Relaxed structures from a DFT study of CF2O adsorbed on Ir(111)

They can include metastable forms and reference structures, such as a clean host or a free molecule. Learned potentials proposed many of the starting structures, and made any amorphous part.

A slab (CF2Ir96O), relaxed in rev-vdW-DF2 with the first 64 atoms held:
100
Lattice="10.9144 0 0 -5.4572 9.4522 0 0 0 27.5" pbc="T T F"
Ir 1.364 0.788 6
Ir 4.093 0.788 6
Ir 6.822 0.788 6
Ir 9.55 0.788 6
Ir 0 3.151 6
Ir 2.729 3.151 6
Ir 5.457 3.151 6
Ir 8.186 3.151 6
Ir -1.364 5.514 6
Ir 1.364 5.514 6
Ir 4.093 5.514 6
Ir 6.822 5.514 6
Ir -2.729 7.877 6
Ir 0 7.877 6
Ir 2.729 7.877 6
Ir 5.457 7.877 6
Ir 0 0 8.228
Ir 2.729 0 8.228
Ir 5.457 0 8.228
Ir 8.186 0 8.228
Ir -1.364 2.363 8.228
Ir 1.364 2.363 8.228
Ir 4.093 2.363 8.228
Ir 6.822 2.363 8.228
Ir -2.729 4.726 8.228
Ir 0 4.726 8.228
Ir 2.729 4.726 8.228
Ir 5.457 4.726 8.228
Ir -4.093 7.089 8.228
Ir -1.364 7.089 8.228
Ir 1.364 7.089 8.228
Ir 4.093 7.089 8.228
Ir 0 1.575 10.456
Ir 2.729 1.575 10.456
Ir 5.457 1.575 10.456
Ir 8.186 1.575 10.456
Ir -1.364 3.938 10.456
Ir 1.364 3.938 10.456
Ir 4.093 3.938 10.456
Ir 6.822 3.938 10.456
Ir -2.729 6.301 10.456
Ir 0 6.301 10.456
Ir 2.729 6.301 10.456
Ir 5.457 6.301 10.456
Ir -4.093 8.665 10.456
Ir -1.364 8.665 10.456
Ir 1.364 8.665 10.456
Ir 4.093 8.665 10.456
Ir 1.364 0.788 12.684
Ir 4.093 0.788 12.684
Ir 6.822 0.788 12.684
Ir 9.55 0.788 12.684
Ir 0 3.151 12.684
Ir 2.729 3.151 12.684
Ir 5.457 3.151 12.684
Ir 8.186 3.151 12.684
Ir -1.364 5.514 12.684
Ir 1.364 5.514 12.684
Ir 4.093 5.514 12.684
Ir 6.822 5.514 12.684
Ir -2.729 7.877 12.684
Ir 0 7.877 12.684
Ir 2.729 7.877 12.684
Ir 5.457 7.877 12.684
Ir 0.011 0.003 14.895
Ir -1.353 2.369 14.896
Ir 1.371 2.365 14.907
Ir 4.096 2.358 14.899
Ir 6.825 2.357 14.895
Ir -2.719 4.725 14.894
Ir 0.005 4.734 14.902
Ir 2.728 4.728 14.898
Ir 5.46 4.724 14.897
Ir -4.085 7.089 14.898
Ir -1.356 7.082 14.91
Ir 1.354 7.079 14.907
Ir 4.092 7.087 14.902
Ir -2.707 9.437 14.939
Ir -0.013 9.433 14.928
Ir 2.728 9.446 14.895
Ir 0.012 1.574 17.08
Ir 2.735 1.592 17.083
Ir 5.475 1.592 17.078
Ir 8.206 1.576 17.079
Ir -1.355 3.931 17.074
Ir 1.374 3.942 17.083
Ir 4.104 3.935 17.082
Ir 6.831 3.926 17.081
Ir -2.762 6.273 17.063
Ir 2.75 6.295 17.082
Ir 5.462 6.295 17.081
Ir -4.097 8.659 17.08
Ir 1.427 8.681 17.06
Ir 4.117 8.662 17.08
Ir 0.009 6.303 17.199
Ir -1.342 8.663 17.158
O -1.029 8.17 19.103
C -0.392 6.987 19.158
F -1.148 6.062 19.858
F 0.773 7.105 19.892

A slab (CF2Ir96O), relaxed in rev-vdW-DF2 with the first 64 atoms held:
100
Lattice="10.9144 0 0 -5.4572 9.4522 0 0 0 27.5" pbc="T T F"
Ir 1.364 0.788 6
Ir 4.093 0.788 6
Ir 6.822 0.788 6
Ir 9.55 0.788 6
Ir 0 3.151 6
Ir 2.729 3.151 6
Ir 5.457 3.151 6
Ir 8.186 3.151 6
Ir -1.364 5.514 6
Ir 1.364 5.514 6
Ir 4.093 5.514 6
Ir 6.822 5.514 6
Ir -2.729 7.877 6
Ir 0 7.877 6
Ir 2.729 7.877 6
Ir 5.457 7.877 6
Ir 0 0 8.228
Ir 2.729 0 8.228
Ir 5.457 0 8.228
Ir 8.186 0 8.228
Ir -1.364 2.363 8.228
Ir 1.364 2.363 8.228
Ir 4.093 2.363 8.228
Ir 6.822 2.363 8.228
Ir -2.729 4.726 8.228
Ir 0 4.726 8.228
Ir 2.729 4.726 8.228
Ir 5.457 4.726 8.228
Ir -4.093 7.089 8.228
Ir -1.364 7.089 8.228
Ir 1.364 7.089 8.228
Ir 4.093 7.089 8.228
Ir 0 1.575 10.456
Ir 2.729 1.575 10.456
Ir 5.457 1.575 10.456
Ir 8.186 1.575 10.456
Ir -1.364 3.938 10.456
Ir 1.364 3.938 10.456
Ir 4.093 3.938 10.456
Ir 6.822 3.938 10.456
Ir -2.729 6.301 10.456
Ir 0 6.301 10.456
Ir 2.729 6.301 10.456
Ir 5.457 6.301 10.456
Ir -4.093 8.665 10.456
Ir -1.364 8.665 10.456
Ir 1.364 8.665 10.456
Ir 4.093 8.665 10.456
Ir 1.364 0.788 12.684
Ir 4.093 0.788 12.684
Ir 6.822 0.788 12.684
Ir 9.55 0.788 12.684
Ir 0 3.151 12.684
Ir 2.729 3.151 12.684
Ir 5.457 3.151 12.684
Ir 8.186 3.151 12.684
Ir -1.364 5.514 12.684
Ir 1.364 5.514 12.684
Ir 4.093 5.514 12.684
Ir 6.822 5.514 12.684
Ir -2.729 7.877 12.684
Ir 0 7.877 12.684
Ir 2.729 7.877 12.684
Ir 5.457 7.877 12.684
Ir 0.005 0.029 14.948
Ir 8.195 0.003 14.905
Ir -1.358 2.373 14.91
Ir 1.366 2.362 14.888
Ir 4.1 2.362 14.896
Ir 6.831 2.362 14.898
Ir -2.726 4.724 14.892
Ir -0.006 4.715 14.91
Ir 2.706 4.707 14.948
Ir 5.461 4.726 14.897
Ir -4.091 7.085 14.897
Ir -1.359 7.082 14.898
Ir 1.366 7.08 14.905
Ir 4.096 7.087 14.896
Ir -2.724 9.446 14.896
Ir 0.009 9.447 14.893
Ir 0.053 1.549 17.126
Ir 2.795 1.537 17.065
Ir 5.48 1.566 17.08
Ir 8.177 1.551 17.078
Ir 1.414 3.906 17.126
Ir 4.131 3.929 17.081
Ir 6.834 3.931 17.076
Ir -2.716 6.294 17.076
Ir 0.017 6.321 17.078
Ir 2.744 6.297 17.086
Ir 5.468 6.295 17.079
Ir -4.066 8.636 17.081
Ir -1.345 8.649 17.08
Ir 1.386 8.652 17.086
Ir 4.104 8.653 17.086
Ir -1.391 3.954 17.166
O 0.51 2.855 18.837
C -0.683 3.545 19.066
F -1.498 2.758 19.836
F -0.409 4.643 19.837

A slab (CF2Ir96O), relaxed in rev-vdW-DF2 with the first 64 atoms held:
100
Lattice="10.9144 0 0 -5.4572 9.4522 0 0 0 27.5" pbc="T T F"
Ir 1.364 0.788 6
Ir 4.093 0.788 6
Ir 6.822 0.788 6
Ir 9.55 0.788 6
Ir 0 3.151 6
Ir 2.729 3.151 6
Ir 5.457 3.151 6
Ir 8.186 3.151 6
Ir -1.364 5.514 6
Ir 1.364 5.514 6
Ir 4.093 5.514 6
Ir 6.822 5.514 6
Ir -2.729 7.877 6
Ir 0 7.877 6
Ir 2.729 7.877 6
Ir 5.457 7.877 6
Ir 0 0 8.228
Ir 2.729 0 8.228
Ir 5.457 0 8.228
Ir 8.186 0 8.228
Ir -1.364 2.363 8.228
Ir 1.364 2.363 8.228
Ir 4.093 2.363 8.228
Ir 6.822 2.363 8.228
Ir -2.729 4.726 8.228
Ir 0 4.726 8.228
Ir 2.729 4.726 8.228
Ir 5.457 4.726 8.228
Ir -4.093 7.089 8.228
Ir -1.364 7.089 8.228
Ir 1.364 7.089 8.228
Ir 4.093 7.089 8.228
Ir 0 1.575 10.456
Ir 2.729 1.575 10.456
Ir 5.457 1.575 10.456
Ir 8.186 1.575 10.456
Ir -1.364 3.938 10.456
Ir 1.364 3.938 10.456
Ir 4.093 3.938 10.456
Ir 6.822 3.938 10.456
Ir -2.729 6.301 10.456
Ir 0 6.301 10.456
Ir 2.729 6.301 10.456
Ir 5.457 6.301 10.456
Ir -4.093 8.665 10.456
Ir -1.364 8.665 10.456
Ir 1.364 8.665 10.456
Ir 4.093 8.665 10.456
Ir 1.364 0.788 12.684
Ir 4.093 0.788 12.684
Ir 6.822 0.788 12.684
Ir 9.55 0.788 12.684
Ir 0 3.151 12.684
Ir 2.729 3.151 12.684
Ir 5.457 3.151 12.684
Ir 8.186 3.151 12.684
Ir -1.364 5.514 12.684
Ir 1.364 5.514 12.684
Ir 4.093 5.514 12.684
Ir 6.822 5.514 12.684
Ir -2.729 7.877 12.684
Ir 0 7.877 12.684
Ir 2.729 7.877 12.684
Ir 5.457 7.877 12.684
Ir -1.361 2.361 14.903
Ir 1.368 2.361 14.904
Ir 4.098 2.361 14.901
Ir 6.825 2.361 14.903
Ir -2.725 4.724 14.903
Ir 0.004 4.724 14.903
Ir 2.733 4.724 14.902
Ir 5.461 4.724 14.903
Ir -4.089 7.086 14.901
Ir -1.36 7.087 14.903
Ir 1.368 7.087 14.903
Ir 4.097 7.087 14.902
Ir -5.453 9.45 14.904
Ir -2.725 9.45 14.903
Ir 0.004 9.45 14.903
Ir 2.733 9.45 14.903
Ir 0.011 1.569 17.086
Ir 2.743 1.568 17.083
Ir 5.47 1.568 17.085
Ir 8.198 1.568 17.085
Ir -1.352 3.932 17.085
Ir 1.377 3.932 17.085
Ir 4.105 3.931 17.085
Ir 6.834 3.931 17.085
Ir -2.716 6.294 17.085
Ir 0.013 6.294 17.085
Ir 2.741 6.294 17.085
Ir 5.47 6.294 17.085
Ir -4.079 8.655 17.083
Ir -1.352 8.657 17.086
Ir 1.377 8.657 17.085
Ir 4.105 8.657 17.085
O 0.132 1.466 20.4
C 1.158 0.897 20.546
F 2.358 1.458 20.645
F -4.14 9.034 20.643

A slab (CF2Ir96O), relaxed in rev-vdW-DF2 with the first 64 atoms held:
100
Lattice="10.9144 0 0 -5.4572 9.4522 0 0 0 27.5" pbc="T T F"
Ir 1.364 0.788 6
Ir 4.093 0.788 6
Ir 6.822 0.788 6
Ir 9.55 0.788 6
Ir 0 3.151 6
Ir 2.729 3.151 6
Ir 5.457 3.151 6
Ir 8.186 3.151 6
Ir -1.364 5.514 6
Ir 1.364 5.514 6
Ir 4.093 5.514 6
Ir 6.822 5.514 6
Ir -2.729 7.877 6
Ir 0 7.877 6
Ir 2.729 7.877 6
Ir 5.457 7.877 6
Ir 0 0 8.228
Ir 2.729 0 8.228
Ir 5.457 0 8.228
Ir 8.186 0 8.228
Ir -1.364 2.363 8.228
Ir 1.364 2.363 8.228
Ir 4.093 2.363 8.228
Ir 6.822 2.363 8.228
Ir -2.729 4.726 8.228
Ir 0 4.726 8.228
Ir 2.729 4.726 8.228
Ir 5.457 4.726 8.228
Ir -4.093 7.089 8.228
Ir -1.364 7.089 8.228
Ir 1.364 7.089 8.228
Ir 4.093 7.089 8.228
Ir 0 1.575 10.456
Ir 2.729 1.575 10.456
Ir 5.457 1.575 10.456
Ir 8.186 1.575 10.456
Ir -1.364 3.938 10.456
Ir 1.364 3.938 10.456
Ir 4.093 3.938 10.456
Ir 6.822 3.938 10.456
Ir -2.729 6.301 10.456
Ir 0 6.301 10.456
Ir 2.729 6.301 10.456
Ir 5.457 6.301 10.456
Ir -4.093 8.665 10.456
Ir -1.364 8.665 10.456
Ir 1.364 8.665 10.456
Ir 4.093 8.665 10.456
Ir 1.364 0.788 12.684
Ir 4.093 0.788 12.684
Ir 6.822 0.788 12.684
Ir 9.55 0.788 12.684
Ir 0 3.151 12.684
Ir 2.729 3.151 12.684
Ir 5.457 3.151 12.684
Ir 8.186 3.151 12.684
Ir -1.364 5.514 12.684
Ir 1.364 5.514 12.684
Ir 4.093 5.514 12.684
Ir 6.822 5.514 12.684
Ir -2.729 7.877 12.684
Ir 0 7.877 12.684
Ir 2.729 7.877 12.684
Ir 5.457 7.877 12.684
Ir -1.358 2.375 14.91
Ir 1.366 2.363 14.899
Ir 4.098 2.36 14.895
Ir 6.827 2.363 14.899
Ir -2.723 4.74 14.908
Ir -0.001 4.743 14.929
Ir 2.731 4.724 14.899
Ir 5.465 4.724 14.896
Ir -4.082 7.085 14.902
Ir -1.366 7.083 14.911
Ir 1.352 7.075 14.929
Ir 4.101 7.084 14.904
Ir -5.452 9.442 14.898
Ir -2.725 9.447 14.897
Ir 0.003 9.444 14.899
Ir 2.733 9.44 14.888
Ir 0.019 1.55 17.08
Ir 2.738 1.574 17.081
Ir 5.475 1.568 17.083
Ir 8.196 1.553 17.078
Ir -1.359 3.872 17.075
Ir 1.396 3.913 17.082
Ir 4.106 3.929 17.081
Ir 6.814 3.916 17.074
Ir 0.026 6.303 17.142
Ir 2.765 6.289 17.081
Ir 5.48 6.287 17.081
Ir -4.077 8.654 17.078
Ir -1.362 8.703 17.066
Ir 1.385 8.667 17.072
Ir 4.104 8.654 17.08
Ir -2.708 6.282 17.197
C -1.842 6.055 19.103
O -0.566 6.417 19.1
F -1.909 4.633 19.463
F -2.536 6.658 20.101

A slab (CF2Ir96O), relaxed in rev-vdW-DF2 with the first 64 atoms held:
100
Lattice="10.9144 0 0 -5.4572 9.4522 0 0 0 27.5" pbc="T T F"
Ir 1.364 0.788 6
Ir 4.093 0.788 6
Ir 6.822 0.788 6
Ir 9.55 0.788 6
Ir 0 3.151 6
Ir 2.729 3.151 6
Ir 5.457 3.151 6
Ir 8.186 3.151 6
Ir -1.364 5.514 6
Ir 1.364 5.514 6
Ir 4.093 5.514 6
Ir 6.822 5.514 6
Ir -2.729 7.877 6
Ir 0 7.877 6
Ir 2.729 7.877 6
Ir 5.457 7.877 6
Ir 0 0 8.228
Ir 2.729 0 8.228
Ir 5.457 0 8.228
Ir 8.186 0 8.228
Ir -1.364 2.363 8.228
Ir 1.364 2.363 8.228
Ir 4.093 2.363 8.228
Ir 6.822 2.363 8.228
Ir -2.729 4.726 8.228
Ir 0 4.726 8.228
Ir 2.729 4.726 8.228
Ir 5.457 4.726 8.228
Ir -4.093 7.089 8.228
Ir -1.364 7.089 8.228
Ir 1.364 7.089 8.228
Ir 4.093 7.089 8.228
Ir 0 1.575 10.456
Ir 2.729 1.575 10.456
Ir 5.457 1.575 10.456
Ir 8.186 1.575 10.456
Ir -1.364 3.938 10.456
Ir 1.364 3.938 10.456
Ir 4.093 3.938 10.456
Ir 6.822 3.938 10.456
Ir -2.729 6.301 10.456
Ir 0 6.301 10.456
Ir 2.729 6.301 10.456
Ir 5.457 6.301 10.456
Ir -4.093 8.665 10.456
Ir -1.364 8.665 10.456
Ir 1.364 8.665 10.456
Ir 4.093 8.665 10.456
Ir 1.364 0.788 12.684
Ir 4.093 0.788 12.684
Ir 6.822 0.788 12.684
Ir 9.55 0.788 12.684
Ir 0 3.151 12.684
Ir 2.729 3.151 12.684
Ir 5.457 3.151 12.684
Ir 8.186 3.151 12.684
Ir -1.364 5.514 12.684
Ir 1.364 5.514 12.684
Ir 4.093 5.514 12.684
Ir 6.822 5.514 12.684
Ir -2.729 7.877 12.684
Ir 0 7.877 12.684
Ir 2.729 7.877 12.684
Ir 5.457 7.877 12.684
Ir -1.36 2.36 14.901
Ir 1.368 2.361 14.903
Ir 4.097 2.361 14.903
Ir 6.826 2.361 14.902
Ir -2.724 4.724 14.904
Ir 0.004 4.724 14.903
Ir 2.733 4.724 14.903
Ir 5.461 4.724 14.903
Ir -4.089 7.087 14.903
Ir -1.36 7.087 14.904
Ir 1.369 7.087 14.901
Ir 4.097 7.087 14.903
Ir -2.724 9.45 14.903
Ir 0.004 9.45 14.902
Ir 2.733 9.45 14.903
Ir -5.453 9.45 14.903
Ir 0.013 1.568 17.085
Ir 2.741 1.568 17.085
Ir 5.47 1.568 17.085
Ir 8.199 1.568 17.085
Ir -1.351 3.929 17.084
Ir 1.377 3.931 17.086
Ir 4.106 3.931 17.085
Ir 6.834 3.93 17.085
Ir -2.717 6.295 17.085
Ir 0.015 6.294 17.084
Ir 2.741 6.294 17.085
Ir 5.469 6.294 17.085
Ir -4.08 8.658 17.084
Ir -1.351 8.658 17.085
Ir 1.377 8.657 17.085
Ir 4.106 8.657 17.085
O -2.62 6.253 20.392
C -1.617 5.647 20.542
F -1.506 4.327 20.641
F -0.397 6.164 20.645
